Relaxed point defects in Ta3C (R-3m)

Each is one defect in a periodic cell, named by the atoms that it adds and removes. Nearby atoms may have rearranged, and its site needn't be the most stable one. Unless it was free, the lattice is the bulk crystal's, which may come from another functional.

N in place of one C atom (C15NTa48), relaxed in PBEsol:
64
Lattice="6.1062 -3.5254 -7.3387 0 7.0508 -7.3387 6.1062 3.5254 7.3387" pbc="T T T"
Ta 6.106 1.764 -12.266
Ta 4.581 4.406 -12.266
Ta 7.631 4.406 -12.266
C 4.58 2.644 -11.001
C 7.632 2.644 -11.001
C 6.106 5.288 -11.001
Ta 6.106 3.525 -9.732
Ta 4.585 -0.89 -7.339
Ta 3.053 1.763 -7.339
Ta 6.106 1.758 -7.332
Ta 1.522 4.415 -7.339
Ta 4.575 4.409 -7.332
Ta 7.637 4.409 -7.332
Ta 3.057 0.001 -4.937
Ta 6.106 -0.004 -4.93
Ta 9.155 0.001 -4.937
Ta 1.529 2.647 -4.937
Ta 4.58 2.644 -4.932
Ta 7.632 2.644 -4.932
Ta 10.683 2.647 -4.937
Ta 3.05 5.29 -4.93
Ta 6.106 5.288 -4.932
Ta 9.162 5.29 -4.93
Ta 4.578 7.929 -4.937
Ta 7.634 7.929 -4.937
C 3.053 -1.763 -3.669
C 4.58 0.882 -3.669
C 7.632 0.882 -3.669
C 0 3.525 -3.669
C 3.054 3.525 -3.669
N 6.106 3.525 -3.669
C 9.158 3.525 -3.669
C 4.58 6.168 -3.669
C 7.632 6.168 -3.669
Ta 4.578 -0.878 -2.402
Ta 7.634 -0.878 -2.402
Ta 3.05 1.761 -2.409
Ta 6.106 1.763 -2.407
Ta 9.162 1.761 -2.409
Ta 1.529 4.404 -2.402
Ta 4.58 4.407 -2.407
Ta 7.632 4.407 -2.407
Ta 10.683 4.404 -2.402
Ta 3.057 7.05 -2.402
Ta 6.106 7.054 -2.409
Ta 9.155 7.05 -2.402
Ta 0 0 0
Ta 3.043 0 0
Ta 6.106 0 0
Ta 9.169 0 0
Ta 1.522 2.636 0
Ta 4.575 2.642 -0.007
Ta 7.637 2.642 -0.007
Ta 3.053 5.288 0
Ta 6.106 5.293 -0.007
Ta 4.585 7.941 0
Ta 6.106 3.525 2.394
C 3.053 1.763 3.669
C 6.106 1.763 3.662
C 4.58 4.407 3.662
C 7.632 4.407 3.662
Ta 4.581 2.645 4.927
Ta 7.631 2.645 4.927
Ta 6.106 5.287 4.927
